Relaxed surfaces of Hf2Ni2Sn (P42/mnm)

Miller indices refer to the conventional cell with roughly a = 7.0 Å, c = 6.7 Å. A slab's termination, or an adsorbate's site, needn't be the most stable one. Unless it was free, the lattice is the bulk crystal's, which may come from another functional.

A (101) slab with Cl added as an adsorbate (1 Cl, 16 Hf, 16 Ni and 8 Sn atoms), relaxed in RPBE with the first 24 atoms held:
41
Lattice="7.139 0 0 0 9.8877 0 0 0 23.3712" pbc="T T F"
Ni 6.153 4.109 6.184
Ni 4.555 9.053 6.184
Sn 3.497 3.488 6.476
Sn 0.072 8.432 6.476
Hf 5.811 1.432 6.587
Hf 4.898 6.375 6.587
Hf 2.367 0.639 7.237
Ni 0.933 2.885 7.161
Hf 1.202 5.583 7.237
Ni 2.637 7.828 7.161
Ni 4.468 1.771 8.726
Hf 6.045 3.936 8.717
Ni 6.24 6.714 8.726
Hf 4.664 8.88 8.717
Sn 7.127 0.957 9.257
Sn 3.581 5.901 9.257
Hf 2.311 3.08 9.525
Hf 1.258 8.024 9.525
Ni 2.661 0.462 9.926
Ni 0.909 5.405 9.926
Ni 4.478 3.85 10.945
Ni 6.23 8.794 10.945
Hf 4.828 1.232 11.347
Hf 5.88 6.176 11.347
Sn 0.015 3.334 11.609
Sn 3.542 8.294 11.636
Ni 2.67 2.539 12.137
Hf 1.115 0.356 12.176
Hf 2.488 5.321 12.15
Ni 0.9 7.507 12.214
Hf 4.77 3.659 13.622
Hf 5.916 8.626 13.616
Ni 6.245 1.421 13.676
Ni 4.537 6.357 13.723
Sn 3.645 0.839 14.324
Hf 1.327 2.822 14.284
Sn 7.104 5.678 14.279
Hf 2.332 7.796 14.424
Ni 2.614 5.106 14.67
Ni 0.957 0.194 14.804
Cl 1.414 8.535 16.61

A (101) slab with Cl added as an adsorbate (1 Cl, 16 Hf, 16 Ni and 8 Sn atoms), relaxed in RPBE with the first 24 atoms held:
41
Lattice="7.139 0 0 0 9.8877 0 0 0 23.3712" pbc="T T F"
Ni 6.153 4.109 6.184
Ni 4.555 9.053 6.184
Sn 3.497 3.488 6.476
Sn 0.072 8.432 6.476
Hf 5.811 1.432 6.587
Hf 4.898 6.375 6.587
Hf 2.367 0.639 7.237
Ni 0.933 2.885 7.161
Hf 1.202 5.583 7.237
Ni 2.637 7.828 7.161
Ni 4.468 1.771 8.726
Hf 6.045 3.936 8.717
Ni 6.24 6.714 8.726
Hf 4.664 8.88 8.717
Sn 7.127 0.957 9.257
Sn 3.581 5.901 9.257
Hf 2.311 3.08 9.525
Hf 1.258 8.024 9.525
Ni 2.661 0.462 9.926
Ni 0.909 5.405 9.926
Ni 4.478 3.85 10.945
Ni 6.23 8.794 10.945
Hf 4.828 1.232 11.347
Hf 5.88 6.176 11.347
Sn 0.012 3.349 11.614
Sn 3.536 8.281 11.666
Hf 1.089 0.372 12.129
Ni 2.666 2.533 12.127
Hf 2.47 5.322 12.159
Ni 0.902 7.517 12.21
Hf 4.764 3.664 13.621
Hf 5.958 8.609 13.624
Ni 6.212 1.424 13.688
Ni 4.525 6.356 13.685
Sn 3.646 0.821 14.337
Hf 1.335 2.829 14.278
Sn 7.102 5.712 14.309
Ni 1.006 0.171 14.627
Hf 2.348 7.763 14.555
Ni 2.625 5.063 14.686
Cl 2.398 7.664 16.933

A (101) slab with Cl added as an adsorbate (1 Cl, 16 Hf, 16 Ni and 8 Sn atoms), relaxed in RPBE with the first 24 atoms held:
41
Lattice="7.139 0 0 0 9.8877 0 0 0 23.3712" pbc="T T F"
Ni 6.153 4.109 6.184
Ni 4.555 9.053 6.184
Sn 3.497 3.488 6.476
Sn 0.072 8.432 6.476
Hf 5.811 1.432 6.587
Hf 4.898 6.375 6.587
Hf 2.367 0.639 7.237
Ni 0.933 2.885 7.161
Hf 1.202 5.583 7.237
Ni 2.637 7.828 7.161
Ni 4.468 1.771 8.726
Hf 6.045 3.936 8.717
Ni 6.24 6.714 8.726
Hf 4.664 8.88 8.717
Sn 7.127 0.957 9.257
Sn 3.581 5.901 9.257
Hf 2.311 3.08 9.525
Hf 1.258 8.024 9.525
Ni 2.661 0.462 9.926
Ni 0.909 5.405 9.926
Ni 4.478 3.85 10.945
Ni 6.23 8.794 10.945
Hf 4.828 1.232 11.347
Hf 5.88 6.176 11.347
Sn 0.009 3.336 11.612
Sn 3.571 8.3 11.65
Ni 2.673 2.536 12.122
Hf 2.49 5.322 12.139
Hf 1.112 0.361 12.152
Ni 0.894 7.497 12.213
Hf 4.736 3.638 13.621
Ni 6.224 1.417 13.659
Ni 4.529 6.368 13.719
Hf 5.968 8.608 13.714
Sn 7.095 5.561 14.193
Hf 1.355 2.819 14.276
Sn 3.651 0.804 14.366
Hf 2.285 7.79 14.352
Ni 1.031 0.287 14.737
Ni 2.617 5.125 14.663
Cl 0.419 8.38 16.133

A (101) slab with OH added as an adsorbate (1 H, 16 Hf, 16 Ni, 1 O and 8 Sn atoms), relaxed in RPBE with the first 24 atoms held:
42
Lattice="7.139 0 0 0 9.8877 0 0 0 23.3712" pbc="T T F"
Ni 6.153 4.109 6.184
Ni 4.555 9.053 6.184
Sn 3.497 3.488 6.476
Sn 0.072 8.432 6.476
Hf 5.811 1.432 6.587
Hf 4.898 6.375 6.587
Hf 2.367 0.639 7.237
Ni 0.933 2.885 7.161
Hf 1.202 5.583 7.237
Ni 2.637 7.828 7.161
Ni 4.468 1.771 8.726
Hf 6.045 3.936 8.717
Ni 6.24 6.714 8.726
Hf 4.664 8.88 8.717
Sn 7.127 0.957 9.257
Sn 3.581 5.901 9.257
Hf 2.311 3.08 9.525
Hf 1.258 8.024 9.525
Ni 2.661 0.462 9.926
Ni 0.909 5.405 9.926
Ni 4.478 3.85 10.945
Ni 6.23 8.794 10.945
Hf 4.828 1.232 11.347
Hf 5.88 6.176 11.347
Sn 0.011 3.35 11.61
Sn 3.532 8.277 11.678
Hf 1.086 0.375 12.119
Ni 2.667 2.537 12.128
Hf 2.474 5.329 12.154
Ni 0.898 7.526 12.227
Hf 4.767 3.663 13.62
Hf 5.956 8.608 13.626
Ni 6.204 1.422 13.689
Ni 4.531 6.346 13.694
Sn 3.641 0.818 14.33
Hf 1.323 2.817 14.272
Sn 7.109 5.707 14.305
Ni 0.999 0.161 14.603
Hf 2.368 7.75 14.639
Ni 2.626 5.039 14.667
O 2.393 7.72 16.571
H 2.165 7.524 17.486

A (101) slab with OH added as an adsorbate (1 H, 16 Hf, 16 Ni, 1 O and 8 Sn atoms), relaxed in RPBE with the first 24 atoms held:
42
Lattice="7.139 0 0 0 9.8877 0 0 0 23.3712" pbc="T T F"
Ni 6.153 4.109 6.184
Ni 4.555 9.053 6.184
Sn 3.497 3.488 6.476
Sn 0.072 8.432 6.476
Hf 5.811 1.432 6.587
Hf 4.898 6.375 6.587
Hf 2.367 0.639 7.237
Ni 0.933 2.885 7.161
Hf 1.202 5.583 7.237
Ni 2.637 7.828 7.161
Ni 4.468 1.771 8.726
Hf 6.045 3.936 8.717
Ni 6.24 6.714 8.726
Hf 4.664 8.88 8.717
Sn 7.127 0.957 9.257
Sn 3.581 5.901 9.257
Hf 2.311 3.08 9.525
Hf 1.258 8.024 9.525
Ni 2.661 0.462 9.926
Ni 0.909 5.405 9.926
Ni 4.478 3.85 10.945
Ni 6.23 8.794 10.945
Hf 4.828 1.232 11.347
Hf 5.88 6.176 11.347
Sn 0.014 3.33 11.603
Sn 3.54 8.292 11.627
Ni 2.668 2.537 12.136
Hf 2.486 5.319 12.149
Hf 1.113 0.351 12.185
Ni 0.9 7.506 12.205
Hf 4.775 3.669 13.619
Hf 5.905 8.627 13.61
Ni 6.247 1.425 13.677
Ni 4.542 6.351 13.73
Sn 3.647 0.851 14.323
Hf 1.319 2.824 14.277
Sn 7.104 5.701 14.305
Hf 2.323 7.803 14.429
Ni 2.609 5.119 14.672
Ni 0.914 0.171 14.813
O 1.569 8.604 16.178
H 0.884 8.175 16.715

A (101) slab with OH added as an adsorbate (1 H, 16 Hf, 16 Ni, 1 O and 8 Sn atoms), relaxed in RPBE with the first 24 atoms held:
42
Lattice="7.139 0 0 0 9.8877 0 0 0 23.3712" pbc="T T F"
Ni 6.153 4.109 6.184
Ni 4.555 9.053 6.184
Sn 3.497 3.488 6.476
Sn 0.072 8.432 6.476
Hf 5.811 1.432 6.587
Hf 4.898 6.375 6.587
Hf 2.367 0.639 7.237
Ni 0.933 2.885 7.161
Hf 1.202 5.583 7.237
Ni 2.637 7.828 7.161
Ni 4.468 1.771 8.726
Hf 6.045 3.936 8.717
Ni 6.24 6.714 8.726
Hf 4.664 8.88 8.717
Sn 7.127 0.957 9.257
Sn 3.581 5.901 9.257
Hf 2.311 3.08 9.525
Hf 1.258 8.024 9.525
Ni 2.661 0.462 9.926
Ni 0.909 5.405 9.926
Ni 4.478 3.85 10.945
Ni 6.23 8.794 10.945
Hf 4.828 1.232 11.347
Hf 5.88 6.176 11.347
Sn 0.005 3.331 11.614
Sn 3.581 8.294 11.656
Ni 2.674 2.527 12.108
Hf 2.489 5.322 12.147
Hf 1.109 0.359 12.153
Ni 0.895 7.484 12.183
Hf 4.715 3.629 13.621
Ni 6.224 1.411 13.667
Ni 4.533 6.378 13.74
Hf 6.016 8.594 13.768
Sn 7.078 5.515 14.18
Hf 1.385 2.836 14.269
Hf 2.226 7.809 14.332
Sn 3.657 0.784 14.377
Ni 1.044 0.34 14.745
Ni 2.603 5.166 14.678
O 0.373 8.333 15.474
H 0.123 8.104 16.386

A (101) slab (16 Hf, 16 Ni and 8 Sn atoms), relaxed in RPBE with the first 24 atoms held:
40
Lattice="7.139 0 0 0 9.8877 0 0 0 23.3712" pbc="T T F"
Ni 6.153 4.109 6.184
Ni 4.555 9.053 6.184
Sn 3.497 3.488 6.476
Sn 0.072 8.432 6.476
Hf 5.811 1.432 6.587
Hf 4.898 6.375 6.587
Hf 2.367 0.639 7.237
Ni 0.933 2.885 7.161
Hf 1.202 5.583 7.237
Ni 2.637 7.828 7.161
Ni 4.468 1.771 8.726
Hf 6.045 3.936 8.717
Ni 6.24 6.714 8.726
Hf 4.664 8.88 8.717
Sn 7.127 0.957 9.257
Sn 3.581 5.901 9.257
Hf 2.311 3.08 9.525
Hf 1.258 8.024 9.525
Ni 2.661 0.462 9.926
Ni 0.909 5.405 9.926
Ni 4.478 3.85 10.945
Ni 6.23 8.794 10.945
Hf 4.828 1.232 11.347
Hf 5.88 6.176 11.347
Sn 0.009 3.354 11.618
Sn 3.561 8.297 11.617
Ni 2.669 2.541 12.144
Ni 0.9 7.485 12.145
Hf 1.092 0.374 12.15
Hf 2.477 5.317 12.152
Hf 4.77 3.67 13.637
Hf 5.935 8.614 13.637
Ni 6.208 1.427 13.705
Ni 4.499 6.371 13.708
Hf 1.325 2.87 14.283
Hf 2.245 7.814 14.283
Sn 3.643 0.822 14.403
Sn 7.064 5.767 14.404
Ni 0.988 0.192 14.682
Ni 2.58 5.136 14.683
